Relaxed structures from a DFT study of a regular Si-Ge bond near the interface of SiO2 on Ge(001)

They can include metastable forms and reference structures, such as a clean host or a free molecule. Learned potentials proposed many of the starting structures, and made any amorphous part.

A reaction's end (Ge96H6O71Si30), relaxed in r2SCAN:
203
Lattice="11.3532 0 0 0 11.3532 0 -0.0758 -0.4005 28.642" pbc="T T T"
O 0.001 5.683 0.367
O 5.657 11.213 0.374
Ge 9.851 10.109 0.651
Ge 6.944 6.877 0.812
Ge 10.278 4.374 0.886
Ge 6.712 1.114 1.05
Ge 2.024 1.845 1.117
Ge 3.662 3.691 1.063
Ge 4.527 10.04 1.055
Ge 1.152 6.778 1.153
Ge 8.441 5.467 2.162
Ge 11.185 8.564 2.16
Ge 0.064 2.734 2.296
Ge 5.664 8.335 2.334
Ge 8.452 11.268 2.28
Ge 5.478 2.724 2.372
Ge 2.719 5.46 2.447
Ge 2.874 11.287 2.382
Ge 9.829 7.017 3.592
Ge 9.908 1.325 3.664
Ge 7.037 4.113 3.667
Ge 4.198 6.938 3.725
Ge 1.341 9.834 3.651
Ge 7.107 9.776 3.73
Ge 4.239 1.267 3.89
Ge 1.327 4.108 3.891
Ge 8.468 2.717 5.1
Ge 5.647 5.539 5.125
Ge 11.23 5.614 5.122
Ge 2.753 8.393 5.09
Ge 8.49 8.361 5.143
Ge 11.307 11.245 5.107
Ge 2.784 2.689 5.248
Ge 5.682 11.179 5.191
Ge 9.844 4.169 6.539
Ge 1.345 6.989 6.548
Ge 4.182 9.783 6.545
Ge 9.906 9.805 6.542
Ge 1.34 1.275 6.595
Ge 7.086 1.288 6.566
Ge 4.232 4.136 6.582
Ge 7.043 6.964 6.553
Ge 11.28 2.744 7.948
Ge 5.645 2.703 7.984
Ge 2.782 5.559 7.96
Ge 8.443 5.556 7.988
Ge 5.607 8.37 7.951
Ge 11.305 8.403 7.993
Ge 2.773 11.207 7.978
Ge 8.487 11.215 7.97
Ge 4.203 1.274 9.386
Ge 9.887 1.314 9.363
Ge 1.366 4.131 9.385
Ge 7.048 4.131 9.412
Ge 4.202 6.968 9.385
Ge 9.871 6.972 9.409
Ge 1.361 9.819 9.421
Ge 7.026 9.796 9.361
Ge 11.289 -0.073 10.801
Ge 2.781 2.691 10.805
Ge 8.472 2.693 10.797
Ge 5.612 5.546 10.809
Ge 11.308 5.546 10.813
Ge 2.803 8.397 10.797
Ge 8.43 8.403 10.808
Ge 5.617 11.2 10.798
Ge 7.051 1.259 12.195
Ge 4.214 4.101 12.214
Ge 9.902 4.084 12.218
Ge 1.389 6.994 12.196
Ge 7.007 6.982 12.239
Ge 9.827 9.888 12.188
Ge 1.358 1.297 12.266
Ge 4.199 9.802 12.251
Ge 11.301 8.5 13.506
Ge 5.653 2.652 13.607
Ge 2.806 5.54 13.595
Ge 8.454 5.513 13.563
Ge 2.753 -0.159 13.678
Ge 8.412 -0.11 13.707
Ge 11.298 2.695 13.72
Ge 5.58 8.384 13.708
Ge 9.922 6.997 14.811
Ge 4.184 1.281 15.042
Ge 7.083 4.071 15
Ge 1.342 4.227 15.071
Ge 4.141 6.958 15.115
Ge 1.347 9.765 15.116
Ge 6.981 9.799 15.149
Ge 9.85 1.279 15.17
Ge 0.374 6.191 16.211
Ge 3.048 3.019 16.304
Ge 5.495 5.31 16.338
Ge 8.701 8.47 16.274
Ge 8.794 3.073 16.437
Ge 2.234 7.859 16.363
Ge 5.53 -0.105 16.53
Ge 11.021 10.92 16.512
H 9.874 4.142 16.599
O 9.977 9.537 16.84
O 4.226 4.208 16.906
O 6.625 1.007 17.367
O 2.435 2.341 17.834
O 6.485 5.688 17.778
O 10.848 6.067 17.764
O 8.268 7.679 17.785
H 2.522 8.19 17.825
O 4.585 10.437 17.821
O 8.365 2.729 18.131
O 5.688 8.086 18.123
O 11.299 0.001 18.219
Si 6.934 7.091 18.459
Si 7.031 1.955 18.616
O 1.256 4.52 18.73
Si 5.16 9.386 18.922
O 5.863 2.993 18.984
Si 2.2 3.278 19.127
Si 0.133 5.591 19.169
O 8.946 10.611 19.319
Si 10.549 10.746 19.528
O 3.549 3.931 19.697
O 6.409 10.004 19.714
O 0.804 6.872 19.903
O 11.055 9.254 19.888
O 7.264 1.114 19.97
O 4.051 8.897 19.973
Si 5.067 3.749 20.146
O 10.377 4.897 20.101
O 7.257 7.027 20.065
Si 7.629 10.916 20.196
O 1.566 2.418 20.339
O 5.59 5.227 20.451
O 10.843 0.371 20.781
Si 0.491 8.196 20.78
O 9.537 2.623 21.218
Si 6.869 5.88 21.154
Si 9.56 4.239 21.321
O 8.054 4.793 21.274
O 1.856 8.892 21.311
Si 3.394 8.404 21.357
O 3.36 6.778 21.477
O 5.137 2.988 21.575
O 1.658 4.555 21.839
O 7.863 10.646 21.763
Si 10.432 1.449 21.903
Si 1.601 2.907 21.888
O 11.053 7.703 22.113
Si 2.657 5.696 22.47
O 0.353 2.174 22.582
O 4.187 9.08 22.597
O 2.885 2.429 22.729
O 10.294 4.614 22.721
O 6.463 6.376 22.653
Si 4.25 3.276 22.902
O 9.654 0.672 23.093
O 3.859 4.837 23.149
Si 8.163 0.062 23.152
O 7.16 1.306 23.388
O 1.756 6.583 23.485
O 4.854 0.138 23.574
Si 0.353 7.41 23.574
Si 4.344 10 23.922
O 8.308 5.338 24.143
Si 5.787 1.278 24.235
O 5.08 2.724 24.153
Si 9.897 5.154 24.185
Si 7.039 6.309 24.178
O 0.614 8.835 24.278
O 7.929 10.351 24.34
O 10.662 6.551 24.448
O 7.522 7.792 24.562
O 2.899 10.171 24.607
O 5.471 9.371 24.912
Si 7.073 9.231 25.125
Si 1.642 9.48 25.33
O 10.215 4.15 25.416
O 6.106 5.719 25.389
O 6.085 1.021 25.812
H 9.804 -0.063 25.903
O 8.267 2.487 26.055
O 0.832 10.554 26.24
O 2.234 8.297 26.265
H 9.463 0.277 26.466
Si 9.188 3.712 26.592
H 9.638 7.922 26.635
O 7.494 9.286 26.698
Si 6.864 2.074 26.768
Si 6.522 4.996 26.802
O 5.995 3.457 26.883
O 8.156 4.943 26.945
Si 8.651 8.524 27.557
Si 0.856 10.84 27.839
O 9.927 3.241 27.942
Si 2.479 8.329 27.857
O 1.725 0.827 28.088
O 5.932 5.789 28.095
O 7.226 1.465 28.206
O 3.984 8.787 28.209
H 3.929 3.648 28.269
O 2.109 6.888 28.448
O 1.503 9.481 28.502
O 10.816 -0.325 28.637
O 8.059 7.453 28.596

A reaction's end (Ge96H6O71Si30), relaxed in r2SCAN:
203
Lattice="11.3532 0 0 0 11.3532 0 -0.0758 -0.4005 28.642" pbc="T T T"
O 11.319 5.718 0.383
O 5.626 11.237 0.387
Ge 9.808 10.136 0.654
Ge 6.915 6.885 0.818
Ge 10.253 4.399 0.898
Ge 6.677 1.138 1.068
Ge 1.985 1.869 1.116
Ge 3.629 3.714 1.064
Ge 4.49 10.066 1.062
Ge 1.119 6.813 1.165
Ge 8.412 5.485 2.175
Ge 11.152 8.6 2.171
Ge 0.036 2.761 2.311
Ge 5.634 8.356 2.331
Ge 8.421 11.296 2.292
Ge 5.442 2.75 2.384
Ge 2.689 5.487 2.449
Ge 2.838 11.315 2.385
Ge 9.799 7.044 3.599
Ge 9.88 1.35 3.677
Ge 7.006 4.134 3.68
Ge 4.171 6.962 3.729
Ge 7.076 9.797 3.735
Ge 1.312 9.862 3.663
Ge 4.204 1.291 3.898
Ge 1.302 4.135 3.899
Ge 8.438 2.74 5.112
Ge 5.619 5.564 5.135
Ge 11.203 5.641 5.129
Ge 2.727 8.417 5.096
Ge 11.279 11.271 5.12
Ge 8.459 8.385 5.152
Ge 5.651 11.202 5.196
Ge 2.755 2.715 5.259
Ge 9.817 4.194 6.547
Ge 1.313 1.301 6.607
Ge 7.056 1.309 6.574
Ge 4.205 4.161 6.592
Ge 1.318 7.013 6.557
Ge 7.015 6.988 6.563
Ge 4.155 9.806 6.554
Ge 9.877 9.828 6.551
Ge 5.619 2.727 7.994
Ge 11.253 2.77 7.959
Ge 2.755 5.584 7.97
Ge 8.417 5.581 7.998
Ge 5.581 8.394 7.961
Ge 11.278 8.427 8.002
Ge 2.747 11.232 7.988
Ge 8.46 11.239 7.98
Ge 4.178 1.297 9.397
Ge 9.861 1.338 9.373
Ge 1.34 4.156 9.397
Ge 7.023 4.154 9.421
Ge 4.177 6.992 9.396
Ge 9.846 6.995 9.419
Ge 1.336 9.843 9.431
Ge 7 9.819 9.373
Ge 5.592 -0.129 10.81
Ge 11.265 -0.049 10.811
Ge 2.757 2.715 10.816
Ge 8.447 2.717 10.808
Ge 5.588 5.569 10.819
Ge 11.283 5.571 10.824
Ge 2.779 8.421 10.807
Ge 8.406 8.427 10.819
Ge 7.029 1.283 12.208
Ge 4.192 4.123 12.225
Ge 9.878 4.107 12.229
Ge 1.366 7.018 12.207
Ge 6.984 7.005 12.25
Ge 9.804 9.912 12.199
Ge 1.336 1.32 12.278
Ge 4.175 9.825 12.263
Ge 11.279 8.525 13.516
Ge 5.632 2.677 13.62
Ge 8.431 5.537 13.575
Ge 2.784 5.563 13.604
Ge 2.732 -0.135 13.693
Ge 8.389 -0.087 13.719
Ge 11.275 2.718 13.731
Ge 5.557 8.407 13.718
Ge 9.903 7.02 14.821
Ge 7.062 4.094 15.015
Ge 4.167 1.304 15.057
Ge 1.322 4.248 15.081
Ge 4.119 6.981 15.124
Ge 1.324 9.789 15.13
Ge 9.829 1.302 15.182
Ge 6.958 9.821 15.162
Ge 0.355 6.213 16.219
Ge 3.028 3.041 16.316
Ge 8.681 8.491 16.284
Ge 5.472 5.335 16.351
Ge 2.213 7.882 16.373
Ge 5.516 -0.08 16.548
Ge 8.775 3.096 16.451
Ge 10.997 10.943 16.529
H 9.854 4.166 16.61
O 4.204 4.232 16.918
O 9.949 9.563 16.855
O 6.62 1.022 17.386
O 2.421 2.361 17.847
O 6.455 5.715 17.794
O 10.832 6.084 17.773
O 8.252 7.692 17.791
H 2.503 8.213 17.835
O 4.573 10.469 17.845
O 8.355 2.748 18.147
O 5.679 8.122 18.139
O 11.274 0.022 18.236
Si 6.916 7.116 18.471
Si 7.023 1.972 18.636
O 1.249 4.545 18.738
Si 5.147 9.417 18.945
O 5.853 3.01 18.997
Si 2.189 3.301 19.139
Si 0.124 5.613 19.177
O 8.928 10.625 19.35
Si 10.532 10.766 19.548
O 3.54 3.948 19.712
O 6.389 10.03 19.751
O 0.797 6.896 19.903
O 11.041 9.275 19.905
O 7.255 1.136 19.992
O 4.032 8.923 19.987
O 10.372 4.921 20.114
O 7.243 7.051 20.076
Si 5.059 3.767 20.16
Si 7.614 10.937 20.229
O 1.55 2.445 20.352
O 5.581 5.244 20.466
O 10.831 0.392 20.8
Si 0.478 8.212 20.791
O 9.53 2.648 21.228
Si 6.86 5.903 21.166
Si 9.553 4.263 21.332
O 8.047 4.819 21.285
O 1.839 8.91 21.328
Si 3.379 8.427 21.372
O 3.353 6.801 21.485
O 5.132 3.006 21.59
O 7.851 10.669 21.798
Si 10.424 1.476 21.918
Si 1.592 2.934 21.901
O 1.651 4.581 21.853
O 11.041 7.701 22.119
Si 2.652 5.72 22.481
O 0.345 2.2 22.597
O 4.169 9.103 22.614
O 2.876 2.453 22.737
O 10.287 4.636 22.732
O 6.457 6.402 22.665
Si 4.242 3.297 22.915
O 9.647 0.708 23.113
Si 8.161 0.092 23.183
O 3.857 4.86 23.156
O 7.148 1.33 23.407
O 1.757 6.611 23.497
O 4.837 0.166 23.579
Si 0.348 7.427 23.581
Si 4.327 10.029 23.934
Si 5.772 1.299 24.248
O 5.067 2.747 24.169
Si 9.893 5.173 24.199
O 8.307 5.375 24.156
Si 7.034 6.341 24.189
O 0.597 8.865 24.262
O 7.943 10.394 24.389
O 10.669 6.563 24.467
O 7.51 7.829 24.566
O 2.883 10.202 24.621
O 5.465 9.409 24.919
Si 7.066 9.265 25.142
Si 1.607 9.521 25.323
O 10.2 4.152 25.42
O 6.104 5.747 25.399
H 1.807 3.796 25.724
H 2.31 4.343 25.704
O 6.071 1.03 25.823
O 8.276 2.464 26.079
O 0.78 10.599 26.216
O 2.181 8.339 26.271
Si 9.181 3.709 26.601
H 9.623 7.947 26.647
O 7.474 9.303 26.719
Si 6.857 2.078 26.778
Si 6.514 5.003 26.804
O 5.99 3.464 26.867
O 8.146 4.937 26.948
Si 8.627 8.529 27.572
Si 0.79 10.882 27.816
Si 2.424 8.377 27.861
O 9.929 3.258 27.953
O 1.657 0.866 28.087
O 5.914 5.784 28.101
O 7.196 1.489 28.229
O 3.928 8.836 28.211
H 3.91 3.666 28.272
O 2.064 6.935 28.456
O 1.439 9.53 28.494
O 10.724 -0.296 28.567
O 8.041 7.434 28.587

A reaction's end (Ge96H6O71Si30), relaxed in r2SCAN:
203
Lattice="11.3532 0 0 0 11.3532 0 -0.0758 -0.4005 28.642" pbc="T T T"
O 0.007 5.706 0.348
O 5.694 11.253 0.425
Ge 7.082 6.922 0.737
Ge 10.291 4.384 0.863
Ge 9.797 10.287 0.922
Ge 6.694 1.188 1.111
Ge 2.002 1.868 1.123
Ge 3.622 3.743 1.073
Ge 4.543 10.081 1.072
Ge 1.124 6.821 1.153
Ge 8.452 5.476 2.163
Ge 11.149 8.595 2.189
Ge 0.072 2.79 2.331
Ge 5.753 8.384 2.281
Ge 2.874 -0.03 2.392
Ge 5.432 2.788 2.403
Ge 8.435 0.124 2.487
Ge 2.708 5.529 2.463
Ge 9.798 7.05 3.616
Ge 7.019 4.166 3.687
Ge 4.236 7.015 3.691
Ge 1.319 9.893 3.661
Ge 9.928 1.482 3.805
Ge 7.094 9.849 3.773
Ge 4.21 1.319 3.918
Ge 1.327 4.177 3.916
Ge 5.637 5.607 5.134
Ge 11.224 5.677 5.149
Ge 2.763 8.454 5.078
Ge 11.309 -0.046 5.153
Ge 8.449 2.835 5.187
Ge 8.474 8.416 5.17
Ge 5.656 11.237 5.225
Ge 2.769 2.747 5.278
Ge 1.337 1.337 6.638
Ge 7.073 1.344 6.595
Ge 4.228 4.196 6.598
Ge 9.837 4.266 6.603
Ge 7.028 7.022 6.579
Ge 1.355 7.05 6.555
Ge 4.161 9.841 6.572
Ge 9.899 9.856 6.567
Ge 2.764 -0.089 8.015
Ge 8.477 -0.087 7.994
Ge 5.634 2.759 8.009
Ge 11.265 2.804 7.981
Ge 2.775 5.613 7.978
Ge 8.43 5.638 8.038
Ge 5.59 8.424 7.973
Ge 11.308 8.457 8.01
Ge 4.197 1.33 9.417
Ge 9.877 1.365 9.39
Ge 1.358 4.188 9.41
Ge 7.04 4.182 9.435
Ge 4.191 7.019 9.409
Ge 9.87 7.042 9.443
Ge 7.014 9.845 9.382
Ge 1.351 9.873 9.449
Ge 5.609 -0.106 10.821
Ge 11.278 -0.023 10.829
Ge 2.766 2.741 10.831
Ge 8.461 2.742 10.822
Ge 5.599 5.59 10.828
Ge 11.297 5.6 10.839
Ge 2.79 8.447 10.82
Ge 8.422 8.465 10.838
Ge 7.048 1.298 12.216
Ge 4.202 4.145 12.235
Ge 9.893 4.131 12.241
Ge 1.377 7.045 12.223
Ge 6.999 7.022 12.25
Ge 9.817 9.945 12.221
Ge 1.347 1.345 12.297
Ge 4.186 9.85 12.273
Ge 11.288 8.55 13.534
Ge 5.638 2.682 13.615
Ge 2.794 5.585 13.613
Ge 8.44 5.557 13.584
Ge 2.745 -0.112 13.71
Ge 8.406 -0.059 13.744
Ge 11.281 2.74 13.749
Ge 5.566 8.414 13.711
Ge 9.912 7.037 14.834
Ge 7.06 4.1 15.001
Ge 4.189 1.317 15.076
Ge 1.338 4.266 15.088
Ge 4.127 7.001 15.132
Ge 1.334 9.814 15.148
Ge 6.971 9.816 15.146
Ge 9.836 1.335 15.217
Ge 0.368 6.229 16.222
Ge 3.043 3.058 16.326
Ge 5.476 5.339 16.334
Ge 8.692 8.511 16.297
Ge 2.223 7.901 16.385
Ge 5.532 -0.112 16.538
Ge 8.755 3.126 16.473
Ge 11.014 10.973 16.556
H 9.818 4.206 16.658
O 9.955 9.596 16.849
O 4.198 4.264 16.949
O 6.698 0.935 17.363
O 6.547 5.713 17.713
O 2.396 2.338 17.826
O 10.833 6.101 17.769
O 8.262 7.756 17.824
H 2.51 8.222 17.849
O 4.595 10.436 17.84
O 8.293 2.776 18.16
O 5.665 8.065 18.158
O 11.293 0.018 18.272
Si 6.942 7.099 18.461
Si 7.002 1.917 18.615
O 1.251 4.538 18.693
O 5.737 2.857 18.933
Si 5.159 9.382 18.946
Si 2.132 3.261 19.123
Si 0.115 5.584 19.161
O 8.95 10.618 19.372
Si 10.554 10.726 19.571
O 6.418 9.984 19.735
O 3.481 3.847 19.759
O 0.786 6.839 19.93
O 11.047 9.216 19.87
O 7.247 1.107 19.984
O 4.039 8.915 19.995
Si 5.024 3.679 20.107
O 10.365 4.846 20.062
O 7.264 6.972 20.063
Si 7.621 10.913 20.231
O 1.426 2.441 20.322
O 5.586 5.163 20.27
Si 0.472 8.173 20.79
O 10.874 0.287 20.867
Si 6.838 5.763 21.068
O 9.563 2.55 21.182
O 8.024 4.677 21.182
Si 9.542 4.166 21.267
O 1.837 8.87 21.316
Si 3.378 8.391 21.365
O 3.36 6.76 21.457
O 5.18 3.011 21.577
O 7.837 10.657 21.802
Si 10.44 1.408 21.941
Si 1.561 2.909 21.877
O 1.616 4.558 21.857
O 11.032 7.695 22.127
Si 2.642 5.692 22.46
O 0.35 2.155 22.621
O 2.89 2.412 22.629
O 6.362 6.14 22.572
O 4.148 9.062 22.622
O 10.251 4.563 22.673
Si 4.241 3.266 22.876
O 9.624 0.681 23.138
O 3.827 4.816 23.143
Si 8.132 0.07 23.196
O 7.119 1.308 23.424
O 1.775 6.614 23.472
O 4.806 0.133 23.584
Si 0.346 7.392 23.579
Si 4.278 10.001 23.937
Si 9.882 5.101 24.144
O 8.306 5.363 24.096
Si 6.987 6.265 24.068
O 5.024 2.708 24.153
O 7.336 7.827 24.188
Si 5.738 1.266 24.259
O 0.551 8.81 24.315
O 10.7 6.462 24.429
O 7.88 10.365 24.388
O 2.819 10.187 24.592
O 5.395 9.39 24.947
Si 7.001 9.164 25.023
Si 1.571 9.504 25.345
O 10.17 4.064 25.357
O 6.142 5.73 25.367
O 6.026 1.014 25.841
O 8.272 2.373 26.083
H 8.819 6.866 26.092
O 0.756 10.585 26.246
O 2.19 8.35 26.298
O 7.508 8.944 26.546
Si 9.199 3.612 26.576
Si 6.834 2.057 26.784
O 5.972 3.454 26.84
Si 6.541 4.976 26.769
O 8.156 4.813 26.951
Si 8.702 7.939 27.062
H 10.021 8.607 27.127
Si 0.766 10.868 27.847
O 9.992 3.215 27.923
Si 2.446 8.404 27.885
O 1.627 0.863 28.105
O 6.016 5.835 28.052
O 3.947 8.888 28.214
O 7.183 1.525 28.256
H 3.923 3.699 28.287
O 2.115 6.958 28.491
O 8.333 7.35 28.539
O 1.445 9.535 28.53
O 10.709 -0.311 28.612
H 8.618 9.578 28.582

A reaction's end (Ge96H6O71Si30), relaxed in HSE06:
203
Lattice="11.3532 0 0 0 11.3532 0 -0.0758 -0.4005 28.642" pbc="T T T"
O 11.327 5.695 0.394
O 5.641 11.208 0.395
Ge 9.861 10.101 0.646
Ge 6.924 6.878 0.821
Ge 10.265 4.378 0.901
Ge 6.694 1.11 1.053
Ge 2.011 1.839 1.124
Ge 3.654 3.682 1.073
Ge 4.519 10.033 1.071
Ge 1.143 6.777 1.153
Ge 8.427 5.47 2.169
Ge 11.183 8.563 2.167
Ge 0.053 2.733 2.303
Ge 8.448 11.262 2.267
Ge 5.466 2.713 2.387
Ge 2.71 5.457 2.448
Ge 5.651 8.327 2.352
Ge 2.861 11.281 2.388
Ge 9.819 7.017 3.595
Ge 9.894 1.321 3.663
Ge 7.025 4.11 3.672
Ge 4.182 6.933 3.735
Ge 1.331 9.831 3.661
Ge 7.103 9.774 3.73
Ge 4.224 1.26 3.9
Ge 1.317 4.106 3.894
Ge 8.456 2.712 5.1
Ge 5.634 5.533 5.129
Ge 11.217 5.613 5.122
Ge 2.739 8.388 5.097
Ge 8.481 8.359 5.147
Ge 11.293 11.242 5.109
Ge 5.674 11.171 5.192
Ge 2.771 2.685 5.253
Ge 9.832 4.163 6.538
Ge 4.173 9.776 6.546
Ge 9.894 9.801 6.545
Ge 1.326 1.27 6.597
Ge 7.074 1.283 6.566
Ge 4.22 4.131 6.585
Ge 1.331 6.983 6.552
Ge 7.032 6.959 6.552
Ge 11.266 2.739 7.948
Ge 5.633 2.696 7.985
Ge 8.431 5.549 7.987
Ge 2.768 5.553 7.961
Ge 5.595 8.362 7.952
Ge 11.291 8.397 7.995
Ge 2.761 11.2 7.976
Ge 8.474 11.21 7.97
Ge 4.19 1.266 9.384
Ge 9.874 1.308 9.364
Ge 1.353 4.124 9.384
Ge 7.035 4.124 9.411
Ge 4.19 6.96 9.385
Ge 9.858 6.965 9.407
Ge 1.349 9.812 9.421
Ge 7.012 9.79 9.36
Ge 11.276 -0.081 10.8
Ge 2.768 2.682 10.8
Ge 8.457 2.685 10.797
Ge 5.599 5.538 10.808
Ge 11.294 5.538 10.809
Ge 2.789 8.388 10.793
Ge 8.416 8.396 10.803
Ge 5.601 11.192 10.798
Ge 7.037 1.251 12.195
Ge 4.2 4.088 12.21
Ge 9.89 4.076 12.214
Ge 1.375 6.982 12.191
Ge 6.995 6.977 12.234
Ge 4.181 9.793 12.248
Ge 9.812 9.878 12.184
Ge 1.346 1.289 12.263
Ge 11.287 8.486 13.498
Ge 5.636 2.643 13.606
Ge 2.79 5.527 13.587
Ge 8.441 5.506 13.555
Ge 2.736 -0.17 13.677
Ge 8.397 -0.122 13.701
Ge 11.284 2.686 13.713
Ge 5.563 8.376 13.699
Ge 9.912 6.984 14.808
Ge 4.168 1.267 15.042
Ge 7.07 4.067 14.99
Ge 1.328 4.213 15.065
Ge 4.128 6.944 15.099
Ge 1.326 9.751 15.107
Ge 6.962 9.79 15.143
Ge 9.841 1.266 15.157
Ge 0.365 6.176 16.208
Ge 3.03 3.004 16.304
Ge 5.476 5.301 16.33
Ge 2.223 7.846 16.346
Ge 8.681 8.456 16.261
Ge 8.785 3.065 16.415
Ge 5.524 -0.108 16.535
Ge 10.999 10.902 16.503
H 9.87 4.134 16.561
O 9.926 9.549 16.825
O 4.219 4.185 16.868
O 6.611 1.007 17.365
O 2.426 2.347 17.841
O 6.434 5.687 17.78
O 10.864 6.051 17.768
O 8.247 7.636 17.751
H 2.517 8.178 17.807
O 4.59 10.436 17.829
O 8.358 2.724 18.105
O 5.692 8.097 18.126
O 11.289 -0.023 18.202
Si 6.918 7.079 18.452
Si 7.037 1.947 18.61
O 1.251 4.508 18.762
Si 5.165 9.39 18.93
O 5.877 2.98 19.004
Si 2.22 3.283 19.137
Si 0.143 5.597 19.18
O 8.959 10.581 19.347
Si 10.56 10.743 19.528
O 3.574 3.962 19.655
O 6.411 10.008 19.719
O 0.815 6.884 19.898
O 11.083 9.267 19.912
O 7.296 1.104 19.954
O 4.061 8.893 19.98
O 10.39 4.926 20.127
O 7.251 7.016 20.053
Si 5.07 3.742 20.15
Si 7.637 10.907 20.202
O 1.641 2.411 20.366
O 5.612 5.202 20.488
O 10.858 0.402 20.75
Si 0.513 8.198 20.791
O 9.553 2.645 21.215
Si 6.886 5.884 21.163
Si 9.578 4.256 21.339
O 8.078 4.815 21.295
O 1.877 8.891 21.322
Si 3.414 8.407 21.369
O 3.377 6.784 21.503
O 5.084 2.963 21.568
O 1.691 4.551 21.848
O 7.85 10.648 21.772
Si 10.444 1.463 21.882
Si 1.626 2.907 21.909
O 11.082 7.699 22.123
Si 2.677 5.695 22.487
O 0.361 2.179 22.571
O 4.212 9.092 22.597
O 10.306 4.612 22.745
O 6.489 6.397 22.657
O 2.875 2.435 22.8
Si 4.248 3.273 22.92
O 9.666 0.673 23.058
Si 8.181 0.063 23.152
O 3.878 4.837 23.164
O 7.18 1.302 23.405
O 1.768 6.569 23.501
O 4.867 0.15 23.579
Si 0.374 7.405 23.585
Si 4.372 10.008 23.921
O 5.111 2.733 24.148
Si 5.804 1.283 24.24
Si 9.906 5.161 24.203
O 8.32 5.352 24.155
Si 7.056 6.326 24.182
O 0.645 8.828 24.284
O 7.972 10.357 24.345
O 10.679 6.553 24.458
O 7.546 7.804 24.564
O 2.931 10.162 24.61
O 5.51 9.389 24.902
Si 7.108 9.244 25.124
Si 1.674 9.476 25.33
O 10.209 4.161 25.44
O 6.118 5.745 25.391
H 10.114 0.212 25.726
O 6.083 1.037 25.819
O 8.254 2.502 26.079
H 9.633 0.517 26.202
O 0.868 10.554 26.231
O 2.26 8.298 26.27
Si 9.176 3.725 26.609
H 9.614 7.855 26.664
O 7.53 9.302 26.693
Si 6.845 2.095 26.778
Si 6.515 5.012 26.802
O 5.979 3.479 26.872
O 8.145 4.954 26.956
Si 8.65 8.511 27.57
Si 0.862 10.839 27.828
Si 2.477 8.324 27.862
O 9.907 3.256 27.96
O 1.716 0.828 28.098
O 5.927 5.793 28.099
O 7.179 1.495 28.222
O 3.976 8.762 28.243
H 3.927 3.635 28.277
O 2.08 6.888 28.44
O 1.507 9.485 28.497
O 10.807 -0.345 28.595
O 8.014 7.498 28.635
